Relaxed structures: Fm-3m K2O(111) on P4/nmm SnO(001)

5 cells of K2O(111) on 6 of SnO(001), with [1-21] along [100]; the film is strained by +1.8% and −2.1% in the plane and +0.4% along its normal. The learned potential PET-MAD placed the film on the substrate, for up to three pairs of terminations. DFT then relaxed up to 6 Å on each side of the interface, with the rest of the substrate held and the rest of the film rigid, and the same atoms of each slab alone.

The interface (50 K, 85 O and 60 Sn atoms), relaxed in r2SCAN+rVV10:
195
Lattice="-7.5945 0 0 -3.7972 -11.3917 0 0 0 56" pbc="T T F"
Sn -7.599 -9.49 7.238
Sn -3.802 -9.49 7.238
Sn -7.599 -5.693 7.238
Sn -3.802 -5.693 7.238
Sn -7.599 -1.896 7.238
Sn -3.802 -1.896 7.238
O -7.6 -11.388 8.4
O -3.803 -11.388 8.4
O -9.499 -9.49 8.4
O -5.702 -9.49 8.4
O -7.6 -7.591 8.4
O -3.803 -7.591 8.4
O -5.702 -5.692 8.4
O -1.905 -5.692 8.4
O -7.6 -3.794 8.4
O -3.803 -3.794 8.4
O -5.702 -1.895 8.4
O -1.905 -1.895 8.4
Sn -9.497 -11.388 9.552
Sn -5.7 -11.388 9.552
Sn -9.497 -7.591 9.552
Sn -5.7 -7.591 9.552
Sn -5.7 -3.794 9.552
Sn -1.903 -3.794 9.552
Sn -7.594 -9.493 12.143
Sn -3.797 -9.493 12.143
Sn -7.594 -5.696 12.143
Sn -3.797 -5.696 12.143
Sn -7.594 -1.899 12.143
Sn -3.797 -1.899 12.143
O -9.493 -9.493 13.295
O -5.696 -9.493 13.295
O -7.594 -7.594 13.295
O -3.797 -7.594 13.295
O -5.696 -5.696 13.295
O -1.899 -5.696 13.295
O -7.594 -3.797 13.295
O -3.797 -3.797 13.295
O -5.696 -1.899 13.295
O -1.899 -1.899 13.295
O -3.797 0 13.295
O 0 0 13.295
Sn -9.493 -7.594 14.447
Sn -5.696 -7.594 14.447
Sn -5.696 -3.797 14.447
Sn -1.899 -3.797 14.447
Sn -5.696 0 14.447
Sn -1.899 0 14.447
Sn -7.594 -9.493 16.914
Sn -3.797 -9.493 16.914
Sn -7.594 -5.696 16.914
Sn -3.797 -5.696 16.914
Sn -7.594 -1.899 16.914
Sn -3.797 -1.899 16.914
O -9.493 -9.493 18.066
O -5.696 -9.493 18.066
O -7.594 -7.594 18.066
O -3.797 -7.594 18.066
O -5.696 -5.696 18.066
O -1.899 -5.696 18.066
O -7.594 -3.797 18.066
O -3.797 -3.797 18.066
O -5.696 -1.899 18.066
O -1.899 -1.899 18.066
O -3.797 0 18.066
O 0 0 18.066
Sn -9.493 -7.594 19.218
Sn -5.696 -7.594 19.218
Sn -5.696 -3.797 19.218
Sn -1.899 -3.797 19.218
Sn -5.696 0 19.218
Sn -1.899 0 19.218
Sn -7.594 -9.493 21.685
Sn -3.797 -9.493 21.685
Sn -7.594 -5.696 21.685
Sn -3.797 -5.696 21.685
Sn -7.594 -1.899 21.685
Sn -3.797 -1.899 21.685
O -9.493 -9.493 22.837
O -5.696 -9.493 22.837
O -7.594 -7.594 22.837
O -3.797 -7.594 22.837
O -5.696 -5.696 22.837
O -1.899 -5.696 22.837
O -7.594 -3.797 22.837
O -3.797 -3.797 22.837
O -5.696 -1.899 22.837
O -1.899 -1.899 22.837
O -3.797 0 22.837
O 0 0 22.837
Sn -9.493 -7.594 23.988
Sn -5.696 -7.594 23.988
Sn -5.696 -3.797 23.988
Sn -1.899 -3.797 23.988
Sn -5.696 0 23.988
Sn -1.899 0 23.988
Sn -7.568 -9.494 26.437
Sn -3.772 -9.493 26.436
Sn -7.578 -5.697 26.436
Sn -3.767 -5.697 26.435
Sn -7.579 -1.899 26.434
Sn -3.768 -1.899 26.433
O -9.468 -9.502 27.609
O -5.67 -9.487 27.61
O -7.571 -7.594 27.611
O -3.767 -7.598 27.605
O -9.468 -5.698 27.621
O -5.675 -5.692 27.591
O -7.58 -3.797 27.614
O -3.762 -3.797 27.599
O -5.676 -1.902 27.589
O -1.875 -1.899 27.621
O -7.572 -0.002 27.61
O -3.768 0.001 27.605
Sn -5.672 -11.388 28.746
Sn -9.468 -7.6 28.744
Sn -5.67 -7.586 28.738
Sn -5.671 -3.797 28.732
Sn -5.672 -0.009 28.739
Sn -1.876 -3.8 28.753
K -7.617 -1.545 32.049
K -7.608 -10.654 32.083
K -3.808 -8.377 32.085
K -7.614 -6.104 32.056
K -3.811 -3.821 32.11
O -2.513 -1.545 33.149
O -10.109 -10.652 33.155
O -6.312 -8.382 33.156
O -2.511 -6.099 33.152
O -6.313 -3.823 33.161
K -5.05 -10.661 33.991
K -8.847 -8.376 33.996
K -5.059 -6.104 33.997
K -8.842 -3.822 33.991
K -5.06 -1.539 33.993
K -10.055 -10.654 35.841
K -6.257 -8.381 35.841
K -2.459 -6.097 35.84
K -6.257 -3.82 35.842
K -2.46 -1.544 35.835
O -4.989 -10.657 36.773
O -8.786 -8.377 36.775
O -4.99 -6.101 36.774
O -8.787 -3.821 36.774
O -4.989 -1.542 36.772
K -7.519 -10.656 37.668
K -3.722 -8.378 37.668
K -7.519 -6.1 37.668
K -3.722 -3.821 37.668
K -7.519 -1.543 37.668
K -4.978 -10.656 39.5
K -8.775 -8.378 39.5
K -4.978 -6.1 39.5
K -8.775 -3.821 39.5
K -4.978 -1.543 39.5
O -7.515 -10.657 40.42
O -3.717 -8.379 40.42
O -7.515 -6.1 40.42
O -3.717 -3.822 40.42
O -7.515 -1.544 40.42
K -10.051 -10.656 41.336
K -6.254 -8.378 41.336
K -2.457 -6.1 41.336
K -6.254 -3.821 41.336
K -2.457 -1.543 41.336
K -7.509 -10.656 43.168
K -3.712 -8.378 43.168
K -7.509 -6.1 43.168
K -3.712 -3.821 43.168
K -7.509 -1.543 43.168
O -10.036 -10.659 44.066
O -6.238 -8.38 44.066
O -2.441 -6.102 44.066
O -6.238 -3.824 44.066
O -2.441 -1.545 44.066
K -4.975 -10.657 44.983
K -8.772 -8.379 44.983
K -4.975 -6.101 44.983
K -8.772 -3.822 44.983
K -4.975 -1.544 44.983
K -9.987 -10.656 46.807
K -6.19 -8.377 46.807
K -2.392 -6.099 46.807
K -6.19 -3.821 46.807
K -2.392 -1.542 46.807
O -4.937 -10.658 47.716
O -8.734 -8.379 47.716
O -4.937 -6.101 47.716
O -8.734 -3.823 47.716
O -4.937 -1.544 47.716
K -7.449 -10.657 48.768
K -3.652 -8.379 48.768
K -7.449 -6.101 48.768
K -3.652 -3.822 48.768
K -7.449 -1.544 48.768

The strained slab of Fm-3m K2O(111) alone (50 K and 25 O atoms), relaxed in r2SCAN+rVV10:
75
Lattice="-7.5945 0 0 -3.7972 -11.3917 0 0 0 30.24" pbc="T T F"
K -7.527 -10.652 6.814
K -3.729 -8.375 6.812
K -7.524 -6.094 6.812
K -3.73 -3.814 6.812
K -7.526 -1.536 6.814
O -10.031 -10.649 7.809
O -6.233 -8.371 7.809
O -2.435 -6.094 7.808
O -6.233 -3.815 7.809
O -2.437 -1.536 7.809
K -4.978 -10.649 8.717
K -8.774 -8.369 8.716
K -4.974 -6.094 8.716
K -8.775 -3.816 8.713
K -4.977 -1.536 8.718
K -9.99 -10.647 10.541
K -6.193 -8.369 10.541
K -2.394 -6.09 10.543
K -6.193 -3.813 10.54
K -2.395 -1.535 10.542
O -4.927 -10.646 11.456
O -8.724 -8.368 11.456
O -4.927 -6.09 11.456
O -8.724 -3.811 11.456
O -4.927 -1.533 11.455
K -7.455 -10.645 12.372
K -3.658 -8.367 12.372
K -7.455 -6.089 12.372
K -3.658 -3.81 12.372
K -7.455 -1.532 12.372
K -4.913 -10.646 14.204
K -8.711 -8.367 14.204
K -4.913 -6.089 14.204
K -8.711 -3.811 14.204
K -4.913 -1.532 14.204
O -7.45 -10.646 15.125
O -3.653 -8.368 15.125
O -7.45 -6.09 15.125
O -3.653 -3.811 15.125
O -7.45 -1.533 15.125
K -9.987 -10.645 16.041
K -6.19 -8.367 16.041
K -2.392 -6.089 16.041
K -6.189 -3.81 16.041
K -2.392 -1.532 16.041
K -7.445 -10.646 17.872
K -3.648 -8.367 17.872
K -7.445 -6.089 17.872
K -3.648 -3.811 17.872
K -7.445 -1.532 17.872
O -9.971 -10.648 18.77
O -6.174 -8.369 18.77
O -2.377 -6.091 18.77
O -6.174 -3.813 18.77
O -2.377 -1.534 18.77
K -4.91 -10.646 19.687
K -8.708 -8.368 19.687
K -4.91 -6.09 19.687
K -8.708 -3.811 19.687
K -4.91 -1.533 19.687
K -9.923 -10.645 21.511
K -6.125 -8.366 21.511
K -2.328 -6.088 21.511
K -6.125 -3.81 21.511
K -2.328 -1.532 21.511
O -4.873 -10.647 22.42
O -8.67 -8.368 22.42
O -4.873 -6.09 22.42
O -8.67 -3.812 22.42
O -4.873 -1.533 22.42
K -7.385 -10.646 23.472
K -3.587 -8.368 23.472
K -7.385 -6.09 23.472
K -3.587 -3.811 23.472
K -7.385 -1.533 23.472
